Relaxed structures: Fm-3m Na2Te(110) on I41/amd TiO2(101)

2 cells of Na2Te(110) on 4 of TiO2(101), with [001] along [010]; the film is strained by +4.8% and +0.3% in the plane and −1.7% along its normal. The learned potential PET-MAD placed the film on the substrate, for up to three pairs of terminations. DFT then relaxed up to 6 Å on each side of the interface, with the rest of the substrate held and the rest of the film rigid, and the same atoms of each slab alone.

The strained slab of Fm-3m Na2Te(110) alone (32 Na and 16 Te atoms), relaxed in r2SCAN+rVV10:
48
Lattice="-7.5706 0 0 0 -10.2416 0 0 0 30.72" pbc="T T F"
Te -4.954 -7.949 6.688
Na -6.618 -5.386 6.729
Na -3.297 -5.389 6.727
Te -4.953 -2.828 6.689
Na -6.617 -0.267 6.729
Na -3.296 -0.268 6.729
Te -1.164 -5.393 9.031
Te -1.164 -0.271 9.032
Na -6.853 -7.952 9.116
Na -3.046 -7.957 9.11
Na -6.854 -2.835 9.112
Na -3.044 -2.835 9.114
Te -4.944 -7.954 11.594
Na -6.832 -5.394 11.594
Na -3.057 -5.394 11.595
Te -4.944 -2.833 11.594
Na -6.832 -0.273 11.594
Na -3.057 -0.273 11.595
Na -6.842 -7.954 14.104
Na -3.047 -7.954 14.104
Te -1.159 -5.394 14.104
Na -6.842 -2.833 14.104
Na -3.047 -2.833 14.104
Te -1.159 -0.273 14.104
Te -4.944 -7.954 16.613
Na -6.832 -5.394 16.613
Na -3.057 -5.394 16.614
Te -4.944 -2.833 16.613
Na -6.832 -0.273 16.613
Na -3.057 -0.273 16.614
Na -6.842 -7.954 19.124
Na -3.047 -7.954 19.123
Te -1.159 -5.394 19.123
Na -6.842 -2.833 19.124
Na -3.047 -2.833 19.123
Te -1.159 -0.273 19.123
Na -6.841 -5.395 21.604
Na -3.064 -5.394 21.603
Na -6.841 -0.274 21.604
Na -3.064 -0.273 21.603
Te -4.95 -7.953 21.692
Te -4.95 -2.832 21.692
Na -7.081 -7.951 23.997
Na -2.832 -7.949 23.994
Te -1.169 -5.39 24.032
Na -7.081 -2.83 23.997
Na -2.832 -2.829 23.994
Te -1.169 -0.269 24.032
